Relaxed structures from a DFT study of interstitial F in amorphous In-Ga-Zn oxide (In:Ga:Zn = 5:1:6)

They can include metastable forms and reference structures, such as a clean host or a free molecule. Learned potentials proposed many of the starting structures, and made any amorphous part.

A periodic cell (FGa6In30O90Zn36, charge -1), relaxed in r2SCAN:
163
Lattice="12.6607 0 0 0 12.6607 0 0 0 12.6607" pbc="T T T"
O 7.795 0.225 0.104
O 10.063 3.793 0.146
Zn 2.426 2.261 0.241
Zn 0.409 7.05 0.169
O 2.202 11.892 0.24
O 5.717 6.956 0.28
O 11.208 7.949 0.529
O 6.912 3.647 0.611
O 2.846 4.202 0.569
In 3.819 6.068 0.558
In 2.687 9.778 0.608
Zn 5.497 2.392 0.68
O 6.872 9.497 0.82
In 6.219 11.491 0.806
In 11.708 0.098 1.361
In 6.841 5.608 1.367
O 3.274 7.814 1.532
O 11.905 2.253 1.615
O 8.606 6.9 1.559
Zn 5.136 8.6 1.616
O 11.745 10.541 1.591
Zn 9.7 10.633 1.609
O 4.48 10.528 1.676
Zn 8.2 0.814 1.892
Ga 10.314 3.202 1.893
O 2.38 1.797 2.112
O 0.586 6.644 2.076
Zn 2.423 12.467 2.152
O 4.804 5.171 2.281
Zn 7.695 8.466 2.316
O 9.895 12.501 2.344
Zn 11.631 7.824 2.472
O 8.829 2.44 2.6
O 5.385 2.49 2.601
O 2.038 10.005 2.6
O 6.542 12.574 2.648
In 3.426 3.604 2.806
O 0.485 12.555 2.855
O 10.809 4.609 2.973
Zn 0.031 5.051 2.963
O 8.617 9.973 3.118
Zn 7.215 3.257 3.236
Zn 9.427 5.957 3.23
O 5.989 7.771 3.179
O 7.575 5.166 3.303
In 2.108 7.823 3.258
In 0.532 1.993 3.403
In 0.218 10.486 3.425
O 1.457 3.897 3.636
Zn 4.033 10.433 3.602
Zn 4.851 6.306 3.863
Zn 7.37 11.318 3.948
O 3.478 12.322 3.866
In 5.1 0.988 4.02
O 10.399 7.513 3.966
O 0.215 8.415 4.022
O 2.933 6.035 4.141
In 10.345 0.15 4.439
O 11.253 2.026 4.431
O 11.066 10.769 4.528
O 3.624 8.742 4.603
O 5.799 10.542 4.747
O 8.366 0.043 4.907
O 3.901 2.717 4.853
Zn 5.844 8.622 4.968
In 9.506 9.23 4.967
O 6.97 2.693 5.106
Zn 10.613 3.797 5.061
O 12.461 5.186 5.138
Zn 7.646 6.059 5.091
O 1.028 1.188 5.296
Ga 1.699 5.293 5.256
O 7.774 7.996 5.328
Zn 2.299 12.341 5.425
O 9.35 5.216 5.503
O 1.257 10.656 5.471
O 5.719 5.629 5.623
In 11.941 7.135 5.58
Zn 5.392 3.673 5.669
Ga 7.546 1.226 6.025
O 5.797 0.461 6.06
Zn 2.33 2.333 6.157
O 1.374 7.113 6.287
In 2.473 9.037 6.306
In 12.076 10.716 6.455
Zn 5.449 11.217 6.526
Zn 12.151 1.415 6.567
O 11.154 8.803 6.567
O 8.643 10.324 6.633
O 10.965 12.494 6.593
O 2.018 4.18 6.686
O 3.04 0.69 7.031
O 10.939 3.018 6.971
O 5.559 8.244 7.026
O 3.629 10.659 7.116
Ga 5.329 6.445 7.247
Zn 7.532 8.829 7.204
Zn 9.441 5.462 7.402
Zn 4.81 1.349 7.517
O 5.254 3.287 7.625
O 8.353 1.118 7.68
O 11.321 6.013 7.74
In 12.592 4.092 7.755
In 9.248 11.843 7.921
O 0.708 2.143 7.98
O 3.754 6.069 8.113
O 8.702 7.431 8.06
Zn 3.363 4.187 8.159
Zn 1.691 6.793 8.235
O 6.174 10.647 8.28
O 0.491 11.071 8.267
O 8.506 4.074 8.434
O 2.612 8.503 8.42
In 2.524 11.945 8.494
In 10.73 8.107 8.551
In 9.855 2.428 8.723
Ga 6.697 3.878 8.703
O 6.3 5.712 8.703
In 4.543 9.39 8.799
O 10.398 10.13 9.124
O 1.123 5.181 9.161
O 4.853 0.681 9.313
O 0.074 7.856 9.347
O 10.671 0.201 9.354
Ga 11.761 11.398 9.471
Zn 1.557 2.069 9.652
O 3.157 3.292 9.831
O 11.393 3.719 9.763
In 7.736 6.865 9.816
In 6.313 12.028 9.848
Zn 4.507 6.532 9.928
O 8.307 11.682 9.939
In 11.915 5.846 10.043
O 5.724 8.026 9.959
O 3.132 10.571 10.006
In 1.417 9.269 10.117
O 2.047 0.327 10.266
O 6.475 3.133 10.345
O 10.239 6.984 10.355
Zn 4.721 2.295 10.477
Zn 9.078 9.987 10.691
O 9.36 2.102 10.773
O 12.643 10.768 10.947
In 1.956 4.563 11.171
O 3.232 6.189 11.216
O 8.154 8.438 11.2
In 9.47 0.105 11.415
Zn 3.6 12.303 11.439
O 1.017 2.618 11.544
O 8.069 5.665 11.509
In 8.178 3.586 11.64
O 5.369 11.55 11.588
Zn 0.771 12.46 11.63
In 11.581 2.848 11.724
Zn 6.221 8.563 11.831
O 0.142 5.422 11.876
F 4.161 9.028 11.945
O 11.617 0.628 12.01
O 4.193 1.589 12.239
O 1.156 8.758 12.193
In 9.473 7.105 12.323
O 9.934 10.786 12.271
Zn 11.844 9.734 12.47

A periodic cell (FGa6In30O90Zn36, charge -1), relaxed in HSE06:
163
Lattice="12.6607 0 0 0 12.6607 0 0 0 12.6607" pbc="T T T"
O 7.826 0.161 0.115
O 10.079 3.731 0.129
Zn 0.397 7.069 0.166
O 2.21 11.892 0.243
Zn 2.426 2.29 0.26
O 5.717 6.918 0.287
O 11.19 7.963 0.526
O 6.907 3.693 0.58
O 2.824 4.222 0.591
In 3.815 6.061 0.574
In 2.69 9.783 0.615
Zn 5.498 2.434 0.708
O 6.854 9.479 0.819
In 6.22 11.466 0.808
In 11.707 0.107 1.373
In 6.819 5.603 1.418
O 8.594 6.882 1.534
O 3.27 7.806 1.534
Zn 5.128 8.59 1.623
Zn 9.712 10.647 1.601
O 11.755 10.562 1.583
O 11.911 2.234 1.65
O 4.479 10.517 1.681
Zn 8.203 0.788 1.895
Ga 10.322 3.187 1.887
O 2.387 1.803 2.129
O 0.579 6.653 2.072
Zn 2.415 12.474 2.158
O 4.78 5.158 2.303
Zn 7.694 8.454 2.308
O 9.91 12.501 2.361
Zn 11.628 7.833 2.453
O 8.819 2.437 2.559
O 5.404 2.493 2.629
O 2.029 10.004 2.592
O 6.524 12.563 2.637
In 3.413 3.597 2.831
Zn 0.038 5.049 2.949
O 0.485 12.557 2.857
O 10.811 4.599 2.951
O 8.616 9.969 3.106
Zn 9.441 5.951 3.221
In 2.099 7.828 3.248
O 5.984 7.754 3.182
Zn 7.25 3.247 3.286
O 7.589 5.163 3.314
In 0.526 1.984 3.423
In 0.219 10.498 3.417
O 1.447 3.882 3.649
Zn 4.029 10.429 3.605
Zn 4.814 6.308 3.878
O 10.396 7.529 3.947
Zn 7.365 11.319 3.94
O 3.476 12.319 3.876
In 5.082 0.981 4.009
O 0.213 8.434 3.995
O 2.893 6.045 4.148
In 10.342 0.144 4.454
O 11.248 2.012 4.452
O 11.068 10.769 4.524
O 3.606 8.735 4.599
O 5.799 10.539 4.75
O 8.363 0.054 4.888
O 3.907 2.717 4.854
In 9.508 9.237 4.949
Zn 5.867 8.624 4.962
Zn 10.633 3.806 5.076
O 12.448 5.231 5.099
Zn 7.646 6.045 5.101
O 7.015 2.728 5.158
O 1.029 1.182 5.306
Ga 1.673 5.297 5.269
O 7.796 7.991 5.312
Zn 2.299 12.333 5.443
O 9.366 5.228 5.506
In 11.953 7.171 5.526
O 1.243 10.646 5.469
O 5.707 5.637 5.62
Zn 5.402 3.666 5.684
O 5.791 0.48 6.04
Ga 7.547 1.22 6.024
Zn 2.332 2.332 6.151
O 1.355 7.13 6.277
In 2.468 9.037 6.296
In 12.07 10.705 6.445
Zn 5.433 11.229 6.519
Zn 12.153 1.404 6.586
O 11.161 8.79 6.557
O 8.654 10.319 6.625
O 10.966 12.474 6.595
O 1.986 4.175 6.69
O 10.95 3.011 6.994
O 5.586 8.247 7.019
O 3.035 0.691 7.06
O 3.604 10.669 7.091
Ga 5.328 6.452 7.244
Zn 7.575 8.791 7.179
Zn 9.463 5.443 7.41
Zn 4.811 1.346 7.531
O 5.241 3.295 7.634
O 8.369 1.088 7.664
In 12.584 4.059 7.821
O 11.328 5.981 7.803
In 9.25 11.827 7.925
O 0.699 2.127 8.014
O 3.76 6.074 8.112
O 8.729 7.424 8.082
Zn 3.339 4.205 8.169
Zn 1.641 6.813 8.226
O 0.48 11.089 8.244
O 6.13 10.679 8.288
O 8.497 4.039 8.393
O 2.632 8.499 8.396
In 10.759 8.095 8.545
In 2.502 11.927 8.492
In 9.827 2.417 8.717
Ga 6.694 3.892 8.693
O 6.33 5.723 8.66
In 4.54 9.394 8.771
O 10.402 10.115 9.102
O 1.12 5.181 9.174
O 4.912 0.723 9.335
O 0.113 7.868 9.317
O 10.661 0.174 9.363
Ga 11.757 11.379 9.457
Zn 1.591 2.066 9.669
O 3.154 3.314 9.849
O 11.373 3.712 9.779
In 7.706 6.881 9.799
Zn 4.455 6.56 9.923
O 5.701 8.022 9.948
O 8.294 11.665 9.93
In 6.305 12.019 9.863
In 11.908 5.845 10.049
O 3.129 10.553 9.975
In 1.436 9.261 10.12
O 2.065 0.315 10.265
O 6.481 3.188 10.349
O 10.322 7.076 10.39
Zn 4.739 2.332 10.486
Zn 9.083 9.973 10.677
O 9.328 2.08 10.755
O 12.652 10.758 10.922
In 1.943 4.572 11.184
O 3.229 6.178 11.242
O 8.136 8.43 11.185
In 9.466 0.087 11.399
O 8.157 5.66 11.421
Zn 3.61 12.363 11.465
O 1.01 2.629 11.552
In 8.188 3.599 11.631
O 5.363 11.587 11.606
Zn 0.779 12.435 11.621
In 11.577 2.81 11.698
Zn 6.212 8.527 11.835
O 0.149 5.448 11.864
O 11.62 0.617 12.024
F 4.162 9.034 11.959
O 1.17 8.773 12.189
O 4.198 1.635 12.251
In 9.463 7.12 12.306
O 9.945 10.777 12.25
Zn 11.838 9.743 12.461
